Relaxed surfaces of PbRhPd5Mg5 (P4/nmm)

Miller indices refer to the conventional cell with roughly a = 4.6 Å, c = 18.6 Å. A slab's termination, or an adsorbate's site, needn't be the most stable one. Unless it was free, the lattice is the bulk crystal's, which may come from another functional.

A (001) slab (10 Mg, 2 Pb, 10 Pd and 2 Rh atoms), relaxed in RPBE:
24
Lattice="4.6201 0 0 0 4.6201 0 0 0 33.8704" pbc="T T F"
Pb 2.31 2.31 7.472
Pd 2.31 0 9.108
Rh 0 2.31 9.093
Mg 0 0 10.52
Mg 2.31 2.31 10.659
Pd 2.31 0 12.219
Pd 0 2.31 12.195
Mg 0 0 13.763
Mg 2.31 2.31 13.792
Pd 2.31 0 15.359
Pd 0 2.31 15.354
Mg 0 0 16.928
Mg 2.31 2.31 16.942
Pd 2.31 0 18.516
Pd 0 2.31 18.511
Mg 0 0 20.078
Mg 2.31 2.31 20.108
Pd 2.31 0 21.675
Pd 0 2.31 21.651
Mg 0 0 23.212
Mg 2.31 2.31 23.35
Rh 2.31 0 24.778
Pd 0 2.31 24.763
Pb 0 0 26.398

A (001) slab with H added as an adsorbate (1 H, 20 Mg, 4 Pb, 20 Pd and 4 Rh atoms), relaxed in RPBE with the first 42 atoms held:
49
Lattice="4.6201 4.6201 0 -4.6201 4.6201 0 0 0 33.8704" pbc="T T F"
Pb -2.31 2.31 6.222
Pb 2.31 2.31 6.222
Rh 0 2.31 7.843
Rh 0 6.93 7.843
Pd -2.31 4.62 7.858
Pd 2.31 4.62 7.858
Mg 0 0 9.27
Mg 0 4.62 9.27
Mg -2.31 2.31 9.409
Mg 2.31 2.31 9.409
Pd 0 2.31 10.945
Pd 0 6.93 10.945
Pd -2.31 4.62 10.969
Pd 2.31 4.62 10.969
Mg 0 0 12.513
Mg -2.31 2.31 12.542
Mg 2.31 2.31 12.542
Mg 0 4.62 12.513
Pd 0 2.31 14.104
Pd -2.31 4.62 14.109
Pd 2.31 4.62 14.109
Pd 0 6.93 14.104
Mg 0 0 15.678
Mg -2.31 2.31 15.692
Mg 2.31 2.31 15.692
Mg 0 4.62 15.678
Pd 0 2.31 17.261
Pd -2.31 4.62 17.266
Pd 2.31 4.62 17.266
Pd 0 6.93 17.261
Mg 0 0 18.828
Mg 0 4.62 18.828
Mg -2.31 2.31 18.858
Mg 2.31 2.31 18.858
Pd 0 2.31 20.401
Pd -2.31 4.62 20.425
Pd 2.31 4.62 20.425
Pd 0 6.93 20.401
Mg 0 0 21.962
Mg 0 4.62 21.962
Mg -2.31 2.31 22.1
Mg 2.31 2.31 22.1
Rh 2.291 4.667 23.546
Pd 0.033 6.926 23.516
Pd 0.005 2.308 23.58
Rh -2.324 4.643 23.635
H -2.982 6.153 24.062
Pb 0.009 4.644 25.212
Pb 4.507 4.532 25.263

A (001) slab with H added as an adsorbate (1 H, 20 Mg, 4 Pb, 20 Pd and 4 Rh atoms), relaxed in RPBE with the first 42 atoms held:
49
Lattice="4.6201 4.6201 0 -4.6201 4.6201 0 0 0 33.8704" pbc="T T F"
Pb -2.31 2.31 6.222
Pb 2.31 2.31 6.222
Rh 0 2.31 7.843
Rh 0 6.93 7.843
Pd -2.31 4.62 7.858
Pd 2.31 4.62 7.858
Mg 0 0 9.27
Mg 0 4.62 9.27
Mg -2.31 2.31 9.409
Mg 2.31 2.31 9.409
Pd 0 2.31 10.945
Pd 0 6.93 10.945
Pd -2.31 4.62 10.969
Pd 2.31 4.62 10.969
Mg 0 0 12.513
Mg -2.31 2.31 12.542
Mg 2.31 2.31 12.542
Mg 0 4.62 12.513
Pd 0 2.31 14.104
Pd -2.31 4.62 14.109
Pd 2.31 4.62 14.109
Pd 0 6.93 14.104
Mg 0 0 15.678
Mg -2.31 2.31 15.692
Mg 2.31 2.31 15.692
Mg 0 4.62 15.678
Pd 0 2.31 17.261
Pd -2.31 4.62 17.266
Pd 2.31 4.62 17.266
Pd 0 6.93 17.261
Mg 0 0 18.828
Mg 0 4.62 18.828
Mg -2.31 2.31 18.858
Mg 2.31 2.31 18.858
Pd 0 2.31 20.401
Pd -2.31 4.62 20.425
Pd 2.31 4.62 20.425
Pd 0 6.93 20.401
Mg 0 0 21.962
Mg 0 4.62 21.962
Mg -2.31 2.31 22.1
Mg 2.31 2.31 22.1
Pd 0.001 2.308 23.527
Rh -2.309 4.626 23.55
Rh 2.31 4.622 23.499
Pd 0 6.928 23.525
Pb 0.11 4.611 25.241
Pb 4.514 4.612 25.239
H -2.305 4.667 25.172
